Relaxed structures from a DFT study of these cases:
- a layer of atomic F on the Al/Sc-terminated Al3Sc(111) surface; 10.3 F atoms/nm²
- subsurface interstitial F under the Al/Sc-terminated Al3Sc(111) surface
- inward diffusion of F at the Al/Sc-terminated Al3Sc(111) surface
- outward diffusion of F at the Al/Sc-terminated Al3Sc(111) surface
- the transition state for diffusion of F into the Al/Sc-terminated Al3Sc(111) surface

They can include metastable forms, forms that only their symmetry keeps from distorting, and reference structures, such as a clean host or a free molecule. Many lattices were held, and may come from another functional. Learned potentials proposed many of the starting structures, and made any amorphous part.

A slab (54 Al, 9 F and 18 Sc atoms), relaxed in rev-vdW-DF2 with the first 24 atoms held:
81
Lattice="10.0212 0 0 -5.0106 8.6786 0 0 0 25.3" pbc="T T F"
Sc 3.34 0 5.5
Al 8.351 0 5.5
Al 0.835 1.446 5.5
Al 5.846 1.446 5.5
Sc -1.67 2.893 5.5
Al 3.34 2.893 5.5
Al 0.835 4.339 5.5
Al 5.846 4.339 5.5
Al -1.67 5.786 5.5
Sc 3.34 5.786 5.5
Al -4.176 7.232 5.5
Al 0.835 7.232 5.5
Al 1.67 0 7.862
Sc 6.681 0 7.862
Al -0.835 1.446 7.862
Al 4.176 1.446 7.862
Sc 1.67 2.893 7.862
Al 6.681 2.893 7.862
Al -0.835 4.339 7.862
Al 4.175 4.339 7.862
Sc -3.34 5.786 7.862
Al 1.67 5.786 7.862
Al -0.835 7.232 7.862
Al 4.175 7.232 7.862
Sc 0.002 0.003 10.245
Al 5.018 0.006 10.246
Al 2.504 1.449 10.239
Al 7.519 1.459 10.23
Al 0.004 2.901 10.241
Al -2.504 4.348 10.236
Al 2.507 4.343 10.227
Sc 0.003 5.789 10.246
Al 5.028 5.788 10.242
Al -2.502 7.24 10.238
Al 2.511 7.234 10.219
Sc 5.013 2.901 10.254
Sc 3.354 0.017 12.645
Al 8.347 0.006 12.568
Al 0.828 1.473 12.587
Al 5.84 1.479 12.611
Al 3.327 2.906 12.593
Sc 8.342 2.902 12.632
Al 0.822 4.364 12.622
Al 5.856 4.357 12.622
Al -1.691 5.781 12.601
Sc 3.334 5.79 12.596
Al -4.166 7.233 12.624
Al 0.845 7.235 12.581
Sc 6.676 0.009 14.901
Al 1.659 0.1 14.879
Al 4.238 4.303 14.921
Al -0.696 7.155 14.902
Al 4.2 7.271 14.918
Al -0.805 1.402 14.95
Al 4.214 1.515 15.013
Sc 1.664 2.914 15.005
Al -0.799 4.4 14.975
Al 6.781 2.909 15.11
Sc -3.32 5.798 15.07
Al 1.75 5.815 15.062
F -3.049 7.654 16.531
Al 4.839 0.058 17.202
Al 2.572 4.421 17.234
Al 4.755 5.786 17.234
Al 7.606 1.318 17.31
Al -0.228 2.841 17.287
Al 2.615 7.331 17.311
Sc -4.944 8.636 17.405
Al 2.576 1.725 17.482
Sc 5.105 3.022 17.476
Al -2.402 4.426 17.502
Sc 0.111 5.769 17.593
Al -2.13 7.164 18.223
F 5.937 1.161 18.405
F 0.969 1.684 18.518
F 1.426 7.123 18.648
F 1.493 4.538 18.69
F 6.578 3.736 18.834
F 3.552 2.4 18.86
F -3.595 7.816 18.959
F -1.107 6.489 19.487

A slab (54 Al, 9 F and 18 Sc atoms), relaxed in rev-vdW-DF2 with the first 24 atoms held:
81
Lattice="10.0212 0 0 -5.0106 8.6786 0 0 0 25.3" pbc="T T F"
Sc 3.34 0 5.5
Al 8.351 0 5.5
Al 0.835 1.446 5.5
Al 5.846 1.446 5.5
Sc -1.67 2.893 5.5
Al 3.34 2.893 5.5
Al 0.835 4.339 5.5
Al 5.846 4.339 5.5
Al -1.67 5.786 5.5
Sc 3.34 5.786 5.5
Al -4.176 7.232 5.5
Al 0.835 7.232 5.5
Al 1.67 0 7.862
Sc 6.681 0 7.862
Al -0.835 1.446 7.862
Al 4.176 1.446 7.862
Sc 1.67 2.893 7.862
Al 6.681 2.893 7.862
Al -0.835 4.339 7.862
Al 4.175 4.339 7.862
Sc -3.34 5.786 7.862
Al 1.67 5.786 7.862
Al -0.835 7.232 7.862
Al 4.175 7.232 7.862
Sc 0.005 0.005 10.244
Al 5.019 0.009 10.243
Al 2.502 1.462 10.248
Al 7.526 1.459 10.214
Al 0.014 2.903 10.237
Sc 5.015 2.905 10.249
Al 2.508 4.347 10.227
Al -2.505 4.352 10.239
Sc 0.001 5.791 10.248
Al 5.012 5.787 10.24
Al -2.499 7.244 10.231
Al 2.507 7.235 10.236
Sc 3.362 0.009 12.638
Al 8.351 0.008 12.566
Al 0.839 1.447 12.625
Al 5.863 1.458 12.563
Sc -1.672 2.907 12.602
Al 3.316 2.91 12.6
Al 0.842 4.333 12.606
Al 5.833 4.327 12.644
Al -1.685 5.794 12.614
Sc 3.321 5.785 12.635
Al 0.818 7.205 12.624
Al 5.854 7.197 12.582
Sc 6.669 0.019 14.883
Al 9.191 1.435 14.926
Al 4.313 1.553 14.879
Al -0.776 4.425 14.899
Al 4.194 7.28 14.932
Al -3.35 8.605 14.855
Sc 1.676 2.916 15.044
Al 4.183 4.332 15.028
Al 6.76 2.879 15.061
Al 1.747 5.799 15.095
Sc 6.674 5.793 15.068
Al -0.837 7.242 15.067
F 1.97 1.035 16.46
Al 4.913 0.018 17.24
Al 7.628 1.335 17.3
Al -0.197 2.856 17.286
Al -2.397 4.195 17.279
Al 4.79 5.85 17.347
Al 2.588 7.357 17.289
Sc -4.921 8.669 17.297
Sc 5.069 2.876 17.486
Sc 0.068 5.688 17.47
Al -2.491 6.945 17.52
Al 2.624 4.252 17.57
F 0.972 7.499 18.425
Al 2.757 1.498 18.568
F 6.361 1.531 18.612
F 0.803 1.831 18.563
F 6.455 4.058 18.648
F -3.111 8.349 18.57
F 1.48 4.885 18.851
F -1.493 6.297 18.879
F 2.977 1.553 20.234

A slab (54 Al, 9 F and 18 Sc atoms), relaxed in rev-vdW-DF2 with the first 24 atoms held:
81
Lattice="10.0212 0 0 -5.0106 8.6786 0 0 0 25.3" pbc="T T F"
Sc 3.34 0 5.5
Al 8.351 0 5.5
Al 0.835 1.446 5.5
Al 5.846 1.446 5.5
Sc -1.67 2.893 5.5
Al 3.34 2.893 5.5
Al 0.835 4.339 5.5
Al 5.846 4.339 5.5
Al -1.67 5.786 5.5
Sc 3.34 5.786 5.5
Al -4.176 7.232 5.5
Al 0.835 7.232 5.5
Al 1.67 0 7.862
Sc 6.681 0 7.862
Al -0.835 1.446 7.862
Al 4.176 1.446 7.862
Sc 1.67 2.893 7.862
Al 6.681 2.893 7.862
Al -0.835 4.339 7.862
Al 4.175 4.339 7.862
Sc -3.34 5.786 7.862
Al 1.67 5.786 7.862
Al -0.835 7.232 7.862
Al 4.175 7.232 7.862
Al 5.018 0.006 10.235
Al 2.503 1.451 10.232
Al 7.519 1.453 10.234
Al 0.002 2.901 10.245
Sc 5.014 2.897 10.248
Al -2.504 4.345 10.234
Al 2.505 4.342 10.23
Al 5.021 5.788 10.236
Al -2.503 7.237 10.235
Al 2.514 7.234 10.223
Sc 0.005 0.005 10.25
Sc 0 5.793 10.256
Sc 3.357 0.03 12.612
Al 8.351 0.005 12.581
Al 0.822 1.462 12.604
Al 5.842 1.472 12.623
Al 3.32 2.9 12.586
Sc 8.334 2.912 12.636
Al 5.849 4.34 12.595
Al 0.821 4.361 12.624
Al -1.691 5.798 12.622
Sc 3.348 5.789 12.605
Al -4.157 7.242 12.63
Al 0.858 7.241 12.576
Al 1.643 0.067 14.945
Al 9.192 1.419 14.948
Al 4.216 4.259 14.913
Al -0.732 7.156 14.917
Al 4.234 7.265 14.938
Sc 1.65 8.645 14.944
Al 4.203 1.463 15.025
Sc 1.65 2.898 14.991
Al -0.821 4.401 15.001
Sc 6.648 5.708 15.028
Al 1.751 5.791 15.047
Al 6.758 2.856 15.107
F -2.364 7.387 16.038
Al 2.612 4.387 17.203
Al 4.816 5.79 17.214
Al 4.822 0.021 17.321
Al 7.596 1.305 17.327
Al -0.257 2.849 17.309
Al 2.647 7.304 17.34
Al 2.569 1.668 17.442
Sc -4.954 8.66 17.375
Sc 5.127 3.012 17.485
Sc 0.152 5.756 17.502
Al -2.391 4.552 17.661
F 5.96 1.157 18.45
F 0.94 1.71 18.488
F 1.496 4.524 18.622
F 1.467 7.04 18.681
F -3.552 7.835 18.714
F 3.52 2.414 18.821
F 6.567 3.714 18.885
Al -1.914 7.146 18.866
F -1.663 7.143 20.525

A slab (54 Al, 9 F and 18 Sc atoms), relaxed in rev-vdW-DF2 with the first 24 atoms held:
81
Lattice="10.0212 0 0 -5.0106 8.6786 0 0 0 25.3" pbc="T T F"
Sc 3.34 0 5.5
Al 8.351 0 5.5
Al 0.835 1.446 5.5
Al 5.846 1.446 5.5
Sc -1.67 2.893 5.5
Al 3.34 2.893 5.5
Al 0.835 4.339 5.5
Al 5.846 4.339 5.5
Al -1.67 5.786 5.5
Sc 3.34 5.786 5.5
Al -4.176 7.232 5.5
Al 0.835 7.232 5.5
Al 1.67 0 7.862
Sc 6.681 0 7.862
Al -0.835 1.446 7.862
Al 4.176 1.446 7.862
Sc 1.67 2.893 7.862
Al 6.681 2.893 7.862
Al -0.835 4.339 7.862
Al 4.175 4.339 7.862
Sc -3.34 5.786 7.862
Al 1.67 5.786 7.862
Al -0.835 7.232 7.862
Al 4.175 7.232 7.862
Al 5.006 0.016 10.247
Al 2.5 1.457 10.25
Al 7.515 1.453 10.232
Al 2.5 4.338 10.241
Al 7.509 4.331 10.235
Sc -0.015 5.781 10.228
Al -2.504 7.236 10.244
Al 2.567 7.207 10.157
Sc 0.021 0.007 10.27
Al 0.007 2.899 10.257
Sc 4.997 2.908 10.253
Al 5.035 5.786 10.255
Al 1.004 7.25 12.333
Sc 3.321 0.037 12.643
Al 8.359 0.008 12.581
Al 0.835 1.457 12.647
Al 5.841 1.497 12.584
Al 3.297 2.903 12.623
Sc 8.346 2.884 12.643
Al 5.825 4.337 12.65
Al 0.813 4.389 12.638
Al -1.791 5.713 12.566
Sc 3.346 5.79 12.635
Al -4.163 7.235 12.663
F -0.093 7.496 13.865
Sc 6.69 0.002 14.864
Al -0.812 1.427 14.988
Al 4.198 4.294 14.972
Al -0.814 4.439 14.958
Al 4.202 7.296 14.959
Al 4.198 1.538 15.084
Sc 1.64 2.909 15.056
Al 6.718 2.878 15.095
Al -3.338 8.674 15.065
Al 1.796 5.747 15.172
Sc 6.642 5.775 15.166
Al -1.049 7.178 15.448
Al 7.55 1.357 17.206
Al 5.033 0.027 17.292
Al -0.158 2.811 17.349
Al 4.727 5.808 17.269
Al 2.553 7.328 17.28
Al 2.656 1.392 17.354
Al 7.587 4.207 17.422
Al 2.527 4.332 17.395
Sc 5.033 3.012 17.509
Sc -4.994 8.675 17.467
Sc 0.002 5.663 17.561
Al -2.467 7.295 17.781
F 5.923 1.249 18.488
F 1.019 7.401 18.473
F 0.524 1.729 18.677
F 3.358 2.337 18.774
F 6.5 3.872 18.837
F 1.487 4.735 18.822
F -3.792 7.685 18.949
F -1.451 6.407 18.99

A slab (54 Al, 9 F and 18 Sc atoms), relaxed in rev-vdW-DF2 with the first 24 atoms held:
81
Lattice="10.0212 0 0 -5.0106 8.6786 0 0 0 25.3" pbc="T T F"
Sc 3.34 0 5.5
Al 8.351 0 5.5
Al 0.835 1.446 5.5
Al 5.846 1.446 5.5
Sc -1.67 2.893 5.5
Al 3.34 2.893 5.5
Al 0.835 4.339 5.5
Al 5.846 4.339 5.5
Al -1.67 5.786 5.5
Sc 3.34 5.786 5.5
Al -4.176 7.232 5.5
Al 0.835 7.232 5.5
Al 1.67 0 7.862
Sc 6.681 0 7.862
Al -0.835 1.446 7.862
Al 4.176 1.446 7.862
Sc 1.67 2.893 7.862
Al 6.681 2.893 7.862
Al -0.835 4.339 7.862
Al 4.175 4.339 7.862
Sc -3.34 5.786 7.862
Al 1.67 5.786 7.862
Al -0.835 7.232 7.862
Al 4.175 7.232 7.862
Sc 0.001 0.012 10.242
Al 5.007 0.003 10.231
Al 2.504 1.447 10.241
Al 7.52 1.459 10.215
Al 0.005 2.899 10.239
Sc 5.005 2.897 10.243
Al 2.506 4.342 10.222
Sc 0.015 5.788 10.235
Al 2.509 7.232 10.213
Al -2.504 4.353 10.259
Al 5.023 5.79 10.259
Al -2.5 7.239 10.27
Al 8.322 0.018 12.554
Al 5.846 1.433 12.577
Al 0.836 1.483 12.629
Al 3.289 2.89 12.609
Sc 8.358 2.855 12.619
Al 5.721 4.158 12.646
Al 0.857 4.32 12.618
Al -1.452 5.785 12.626
Sc 3.286 5.794 12.599
Al 0.851 7.239 12.582
Al -4.278 7.435 12.649
Sc 3.374 0.047 12.665
F -3.341 5.789 13.136
Sc 6.675 0 14.85
Al -0.821 4.37 14.945
Al -0.797 1.409 14.974
Al 4.229 1.542 15.02
Sc 1.661 2.912 15.048
Al 4.202 4.371 14.966
Al -0.808 7.202 15.04
Al 4.204 7.245 14.956
Al 6.721 2.909 15.071
Al 1.705 5.802 15.061
Al -3.333 8.671 15.056
Sc -3.304 5.812 15.397
Al 5.015 0.006 17.222
Al 7.558 1.355 17.18
Al 2.671 1.419 17.302
Al 2.521 4.387 17.33
Al 2.576 7.324 17.25
Al -0.164 2.831 17.364
Al 4.749 5.82 17.363
Sc 0.055 0.002 17.489
Sc 5.036 3.019 17.476
Al -2.425 4.207 17.531
Sc -0.032 5.693 17.475
Al -2.437 7.293 17.753
F 5.918 1.217 18.414
F 1.076 7.364 18.422
F 0.498 1.757 18.687
F 3.402 2.287 18.738
F 1.44 4.723 18.743
F 6.491 3.771 18.896
F -1.368 6.487 18.982
F -3.662 7.853 18.972

A slab (54 Al, 9 F and 18 Sc atoms), relaxed in rev-vdW-DF2 with the first 24 atoms held:
81
Lattice="10.0212 0 0 -5.0106 8.6786 0 0 0 25.3" pbc="T T F"
Sc 3.34 0 5.5
Al 8.351 0 5.5
Al 0.835 1.446 5.5
Al 5.846 1.446 5.5
Sc -1.67 2.893 5.5
Al 3.34 2.893 5.5
Al 0.835 4.339 5.5
Al 5.846 4.339 5.5
Al -1.67 5.786 5.5
Sc 3.34 5.786 5.5
Al -4.176 7.232 5.5
Al 0.835 7.232 5.5
Al 1.67 0 7.862
Sc 6.681 0 7.862
Al -0.835 1.446 7.862
Al 4.176 1.446 7.862
Sc 1.67 2.893 7.862
Al 6.681 2.893 7.862
Al -0.835 4.339 7.862
Al 4.175 4.339 7.862
Sc -3.34 5.786 7.862
Al 1.67 5.786 7.862
Al -0.835 7.232 7.862
Al 4.175 7.232 7.862
Al 7.518 1.446 10.223
Al 0.017 2.894 10.245
Sc 5.007 2.892 10.238
Al -2.479 4.338 10.207
Al 2.496 4.334 10.228
Al 4.991 5.809 10.192
Al 2.497 7.247 10.221
Sc 0.008 0.006 10.267
Al 5.005 0.007 10.259
Al 2.512 1.444 10.261
Sc 0 5.792 10.256
Al -2.503 7.235 10.265
Al 5.865 4.445 12.387
Al 0.856 1.447 12.645
Al 5.847 1.479 12.598
Sc -1.634 2.864 12.602
Al 3.342 2.932 12.624
Al 0.827 4.333 12.621
Sc 3.28 5.826 12.577
Al 0.81 7.235 12.611
Al 3.344 8.677 12.578
Sc 3.354 0.024 12.714
Al -1.699 5.778 12.653
Al -4.161 7.214 12.67
F 5.846 4.154 14.321
Sc 6.692 -0.001 14.881
Al -0.817 4.366 14.944
Al 4.21 7.233 14.948
Al -0.765 1.369 14.978
Sc 1.668 2.91 15.039
Al 4.029 4.422 15.039
Al 1.737 0.049 15.146
Al 4.249 1.557 15.084
Al 1.67 5.809 15.059
Al -0.766 7.229 15.077
Al 6.9 2.757 15.267
Sc -3.234 5.925 15.295
Al 7.627 1.267 17.341
Al -0.189 2.797 17.318
Al 4.778 5.773 17.307
Al 2.582 7.276 17.253
Al 0.005 8.675 17.28
Al 2.523 4.385 17.358
Al 2.584 1.486 17.459
Al -2.436 4.249 17.455
Sc -0.019 5.68 17.477
Sc -4.946 8.59 17.464
Sc 5.016 2.994 17.591
Al -2.373 7.313 17.721
F 1.065 7.356 18.444
F 6 1.211 18.481
F 0.894 1.726 18.526
F 1.426 4.715 18.765
F 3.496 2.185 18.881
F 6.542 3.811 18.869
F -3.631 7.822 18.938
F -1.394 6.404 18.968

A slab (54 Al, 9 F and 18 Sc atoms), relaxed in rev-vdW-DF2 with the first 24 atoms held:
81
Lattice="10.0212 0 0 -5.0106 8.6786 0 0 0 25.3" pbc="T T F"
Sc 3.34 0 5.5
Al 8.351 0 5.5
Al 0.835 1.446 5.5
Al 5.846 1.446 5.5
Sc -1.67 2.893 5.5
Al 3.34 2.893 5.5
Al 0.835 4.339 5.5
Al 5.846 4.339 5.5
Al -1.67 5.786 5.5
Sc 3.34 5.786 5.5
Al -4.176 7.232 5.5
Al 0.835 7.232 5.5
Al 1.67 0 7.862
Sc 6.681 0 7.862
Al -0.835 1.446 7.862
Al 4.176 1.446 7.862
Sc 1.67 2.893 7.862
Al 6.681 2.893 7.862
Al -0.835 4.339 7.862
Al 4.175 4.339 7.862
Sc -3.34 5.786 7.862
Al 1.67 5.786 7.862
Al -0.835 7.232 7.862
Al 4.175 7.232 7.862
Al 5.01 0.003 10.226
Al 2.502 1.456 10.245
Al 7.521 1.456 10.219
Sc 5.013 2.894 10.237
Al -2.501 4.349 10.234
Al 2.51 4.355 10.226
Sc -0.006 5.789 10.249
Al 5.016 5.79 10.242
Al -2.502 7.234 10.231
Al 2.501 7.241 10.237
Sc 0.008 0.005 10.261
Al 0.013 2.9 10.252
Al 8.354 0.02 12.565
Al 5.829 1.471 12.568
Al 3.322 2.879 12.6
Sc 8.333 2.889 12.621
Al 0.817 4.32 12.607
Al 5.845 4.365 12.599
Al -1.682 5.787 12.626
Sc 3.34 5.823 12.592
Al -4.158 7.229 12.61
Al 0.82 7.201 12.624
Sc -1.655 8.662 12.616
Al 0.845 1.454 12.665
F 2.793 4.892 14.828
Sc 6.665 0.067 14.859
Al 4.502 4.165 14.929
Al 4.253 7.428 14.923
Al 1.657 0.041 15.005
Al -0.795 1.478 15.012
Al 4.21 1.522 14.954
Al -0.809 4.419 14.955
Al 6.791 2.869 15.084
Sc -3.32 5.829 15.085
Al 1.372 6.031 15.123
Al -0.942 7.334 15.137
Sc 1.651 2.935 15.198
Al 4.698 5.825 17.103
Al 2.674 1.274 17.202
Al 7.543 1.356 17.239
Al 2.524 7.314 17.229
Al 5.026 0.068 17.302
Al 7.563 4.226 17.37
Sc 0.017 0.031 17.486
Al -0.191 2.829 17.465
Sc 4.996 2.983 17.48
Sc -0.052 5.683 17.54
Al -2.563 7.213 17.644
Al 2.483 4.241 17.854
F 0.92 7.483 18.433
F 6.001 1.322 18.52
F 6.431 3.984 18.75
F 0.318 1.711 18.82
F -1.488 6.498 18.91
F -3.842 7.619 18.886
F 1.331 4.933 19.037
F 3.58 3.448 19.053

A slab (54 Al, 9 F and 18 Sc atoms), relaxed in rev-vdW-DF2 with the first 24 atoms held:
81
Lattice="10.0212 0 0 -5.0106 8.6786 0 0 0 25.3" pbc="T T F"
Sc 3.34 0 5.5
Al 8.351 0 5.5
Al 0.835 1.446 5.5
Al 5.846 1.446 5.5
Sc -1.67 2.893 5.5
Al 3.34 2.893 5.5
Al 0.835 4.339 5.5
Al 5.846 4.339 5.5
Al -1.67 5.786 5.5
Sc 3.34 5.786 5.5
Al -4.176 7.232 5.5
Al 0.835 7.232 5.5
Al 1.67 0 7.862
Sc 6.681 0 7.862
Al -0.835 1.446 7.862
Al 4.176 1.446 7.862
Sc 1.67 2.893 7.862
Al 6.681 2.893 7.862
Al -0.835 4.339 7.862
Al 4.175 4.339 7.862
Sc -3.34 5.786 7.862
Al 1.67 5.786 7.862
Al -0.835 7.232 7.862
Al 4.175 7.232 7.862
Sc 0.006 0.003 10.25
Al 5.021 0.006 10.246
Al 2.505 1.451 10.236
Al 7.52 1.453 10.227
Al 0.01 2.897 10.244
Al -2.502 4.345 10.235
Al 2.505 4.346 10.226
Sc -0.003 5.793 10.248
Al 5.027 5.79 10.243
Al -2.5 7.241 10.236
Al 2.508 7.238 10.223
Sc 5.014 2.901 10.251
Sc 3.35 0.029 12.637
Al 8.343 0.002 12.568
Al 0.833 1.432 12.621
Al 5.852 1.472 12.602
Sc -1.665 2.897 12.627
Al 3.318 2.914 12.571
Al 5.86 4.347 12.612
Al 0.824 4.364 12.598
Al -1.694 5.796 12.599
Sc 3.332 5.794 12.603
Al -4.161 7.239 12.618
Al 0.822 7.23 12.602
Sc 1.655 2.935 14.938
Al 4.23 4.309 14.912
Al 4.236 7.268 14.937
Sc 1.664 8.666 14.905
Al -0.785 1.388 14.953
Al 4.22 1.533 14.993
Al -0.793 4.426 14.961
Sc -3.322 5.787 15.033
Al 1.719 5.824 15.047
Al -0.822 7.207 14.979
Al 1.77 0.009 15.078
Al 6.773 2.871 15.089
Al 4.828 0.08 17.204
Al 2.556 4.423 17.191
Al 4.831 5.794 17.202
Al 7.633 1.328 17.272
Al 2.548 1.659 17.302
Al -0.172 2.84 17.253
Al 2.625 7.304 17.326
Sc 5.095 3 17.438
Al -2.429 4.338 17.377
Sc -4.863 8.583 17.426
Sc 0.025 5.847 17.524
F 6.011 1.232 18.395
F 0.914 1.725 18.457
F 1.357 4.497 18.563
F 3.444 2.458 18.709
F 1.462 7.055 18.684
F 6.547 3.842 18.781
F -3.479 7.865 18.917
F -1.264 6.195 19.233
Al -1.731 7.898 19.187
F -1.462 8.59 20.679

A slab (54 Al, 9 F and 18 Sc atoms), relaxed in rev-vdW-DF2 with the first 24 atoms held:
81
Lattice="10.0212 0 0 -5.0106 8.6786 0 0 0 25.3" pbc="T T F"
Sc 3.34 0 5.5
Al 8.351 0 5.5
Al 0.835 1.446 5.5
Al 5.846 1.446 5.5
Sc -1.67 2.893 5.5
Al 3.34 2.893 5.5
Al 0.835 4.339 5.5
Al 5.846 4.339 5.5
Al -1.67 5.786 5.5
Sc 3.34 5.786 5.5
Al -4.176 7.232 5.5
Al 0.835 7.232 5.5
Al 1.67 0 7.862
Sc 6.681 0 7.862
Al -0.835 1.446 7.862
Al 4.176 1.446 7.862
Sc 1.67 2.893 7.862
Al 6.681 2.893 7.862
Al -0.835 4.339 7.862
Al 4.175 4.339 7.862
Sc -3.34 5.786 7.862
Al 1.67 5.786 7.862
Al -0.835 7.232 7.862
Al 4.175 7.232 7.862
Al 5.002 0.008 10.232
Al 2.508 1.447 10.248
Al 7.519 1.456 10.224
Al 0.002 2.896 10.228
Al 2.507 4.341 10.225
Al -2.506 4.355 10.244
Sc -0.007 5.786 10.244
Al 5.022 5.79 10.239
Al -2.503 7.237 10.249
Al 2.505 7.238 10.221
Sc 0.009 0.002 10.257
Sc 5.014 2.904 10.253
Al 8.378 0.01 12.573
Al 0.848 1.449 12.611
Al 5.85 1.47 12.565
Sc -1.672 2.905 12.605
Al 3.35 2.903 12.613
Al 0.84 4.323 12.573
Al 5.848 4.366 12.641
Al -1.671 5.792 12.644
Sc 3.341 5.801 12.587
Al -4.159 7.214 12.641
Al 0.829 7.244 12.558
Sc 3.357 0.004 12.669
Sc 6.672 0.044 14.831
Al 1.624 5.825 14.816
Al -0.8 1.441 14.942
Al 4.227 1.525 14.987
Sc 1.676 2.899 15.01
Al 6.682 2.918 14.986
Al -0.787 4.403 14.968
Al 4.165 4.352 14.979
Al 4.155 7.266 14.983
Al -3.393 8.666 14.983
Al -0.792 7.216 15.125
Sc -3.319 5.803 15.151
F 1.991 5.829 16.924
Al 7.629 1.461 17.066
Al 2.659 1.301 17.155
Al 5.056 0.02 17.289
Al -0.098 2.863 17.322
Al 4.809 5.79 17.329
Sc 0.069 0.027 17.449
Sc 5.088 2.943 17.422
Al 7.578 4.172 17.414
Al 2.645 7.581 17.443
Sc -0.066 5.685 17.605
Al -2.474 7.301 17.641
Al 2.546 4.081 17.691
F 1.066 7.423 18.509
F 5.431 1.213 18.623
F 3.144 2.55 18.639
F 0.396 1.749 18.692
F 6.481 3.87 18.829
F -1.483 6.417 18.928
F -3.742 7.697 18.899
F 1.436 4.692 18.957

A slab (54 Al, 9 F and 18 Sc atoms), relaxed in rev-vdW-DF2 with the first 24 atoms held:
81
Lattice="10.0212 0 0 -5.0106 8.6786 0 0 0 25.3" pbc="T T F"
Sc 3.34 0 5.5
Al 8.351 0 5.5
Al 0.835 1.446 5.5
Al 5.846 1.446 5.5
Sc -1.67 2.893 5.5
Al 3.34 2.893 5.5
Al 0.835 4.339 5.5
Al 5.846 4.339 5.5
Al -1.67 5.786 5.5
Sc 3.34 5.786 5.5
Al -4.176 7.232 5.5
Al 0.835 7.232 5.5
Al 1.67 0 7.862
Sc 6.681 0 7.862
Al -0.835 1.446 7.862
Al 4.176 1.446 7.862
Sc 1.67 2.893 7.862
Al 6.681 2.893 7.862
Al -0.835 4.339 7.862
Al 4.175 4.339 7.862
Sc -3.34 5.786 7.862
Al 1.67 5.786 7.862
Al -0.835 7.232 7.862
Al 4.175 7.232 7.862
Sc 0.004 0.005 10.248
Al 5.019 0.004 10.238
Al 2.503 1.453 10.242
Al 7.522 1.459 10.219
Al 0.011 2.901 10.238
Sc 5.011 2.901 10.247
Al 2.507 4.345 10.233
Al -2.505 4.352 10.235
Sc 0.002 5.789 10.25
Al 5.013 5.79 10.244
Al -2.5 7.239 10.23
Al 2.502 7.239 10.24
Sc 3.353 0.005 12.629
Al 8.344 0.013 12.575
Al 0.834 1.449 12.608
Al 5.849 1.46 12.57
Sc -1.669 2.908 12.61
Al 3.322 2.906 12.598
Al 0.84 4.345 12.604
Al 5.839 4.347 12.616
Al -1.679 5.798 12.587
Sc 3.321 5.795 12.639
Al 0.821 7.214 12.612
Al 5.845 7.228 12.591
Al 1.62 0.018 14.944
Al 4.218 1.552 14.94
Al -0.782 4.401 14.935
Al 4.207 7.314 14.901
Sc 1.626 8.674 14.891
Al -0.831 1.439 14.96
Al 6.674 2.906 14.977
Sc 1.656 2.96 15.009
Al 4.201 4.336 14.973
Sc -3.277 5.814 14.988
Al -0.838 7.263 15.032
Al 1.738 5.822 15.151
Al 2.569 1.368 17.035
Al 4.946 5.863 17.044
Al 7.578 1.391 17.098
Al 4.93 0.098 17.329
Al 7.555 4.173 17.292
Sc -0.113 5.79 17.323
Sc 0.007 0.033 17.419
Al -0.11 2.879 17.417
Sc 5.034 2.948 17.426
Al -2.523 7.301 17.536
Al 2.571 7.295 17.471
Al 2.529 4.357 17.675
F 0.843 7.488 18.413
F 0.848 4.201 18.575
F 5.289 1.257 18.703
F 0.239 1.688 18.749
F 6.42 4.014 18.7
F 2.65 5.891 18.744
F 3.468 3.386 18.849
F -1.554 6.377 18.779
F -3.745 7.757 18.817

A slab (54 Al, 9 F and 18 Sc atoms), relaxed in rev-vdW-DF2 with the first 24 atoms held:
81
Lattice="10.0212 0 0 -5.0106 8.6786 0 0 0 25.3" pbc="T T F"
Sc 3.34 0 5.5
Al 8.351 0 5.5
Al 0.835 1.446 5.5
Al 5.846 1.446 5.5
Sc -1.67 2.893 5.5
Al 3.34 2.893 5.5
Al 0.835 4.339 5.5
Al 5.846 4.339 5.5
Al -1.67 5.786 5.5
Sc 3.34 5.786 5.5
Al -4.176 7.232 5.5
Al 0.835 7.232 5.5
Al 1.67 0 7.862
Sc 6.681 0 7.862
Al -0.835 1.446 7.862
Al 4.176 1.446 7.862
Sc 1.67 2.893 7.862
Al 6.681 2.893 7.862
Al -0.835 4.339 7.862
Al 4.175 4.339 7.862
Sc -3.34 5.786 7.862
Al 1.67 5.786 7.862
Al -0.835 7.232 7.862
Al 4.175 7.232 7.862
Sc 0.006 0 10.24
Al 5.009 0.001 10.225
Al 7.519 1.449 10.217
Al 2.506 1.455 10.241
Al 0.009 2.896 10.219
Sc 5.014 2.906 10.248
Al 2.511 4.344 10.242
Al -2.515 4.359 10.238
Sc 0.001 5.784 10.245
Al -2.506 7.235 10.24
Al 2.506 7.231 10.246
Al 5.01 5.791 10.252
Al 5.851 1.455 12.544
Sc 3.36 0.01 12.629
Al 0.842 1.446 12.585
Sc -1.663 2.89 12.57
Al 3.356 2.912 12.62
Al 0.837 4.337 12.592
Al 5.848 4.365 12.634
Al -1.691 5.791 12.617
Al 0.824 7.214 12.588
Al 5.85 7.218 12.626
Al 3.365 8.671 12.58
Sc 3.327 5.791 12.699
Sc 6.643 0.017 14.833
Al 1.598 0.021 14.896
Al 9.173 1.45 14.948
Al 6.663 2.895 14.906
Al -0.835 4.386 14.903
Al 4.191 1.504 14.977
Sc 1.653 2.93 14.975
Al -0.853 7.243 15.02
Al 4.177 7.25 15.042
Al 4.168 4.371 15.118
Al 1.651 5.82 15.082
Sc 6.655 5.811 15.14
Al 2.574 1.387 17.147
Al 7.597 1.407 17.121
Al 5.031 0.033 17.231
Al 7.642 4.109 17.179
Al -0.086 2.849 17.277
Al -2.39 7.418 17.343
Al 2.54 7.392 17.26
Sc 0.06 0.04 17.423
Sc 5.134 2.855 17.386
Al 2.386 4.229 17.409
Sc -0.115 5.753 17.394
Al 5.205 5.823 17.672
F 3.262 5.743 18.22
F 1.089 7.32 18.438
F 3.131 2.855 18.464
F 5.151 1.117 18.682
F 0.269 1.778 18.717
F 1.118 4.566 18.682
F 5.324 4.439 18.822
F -1.576 6.619 18.761
F 5.275 7.17 18.895
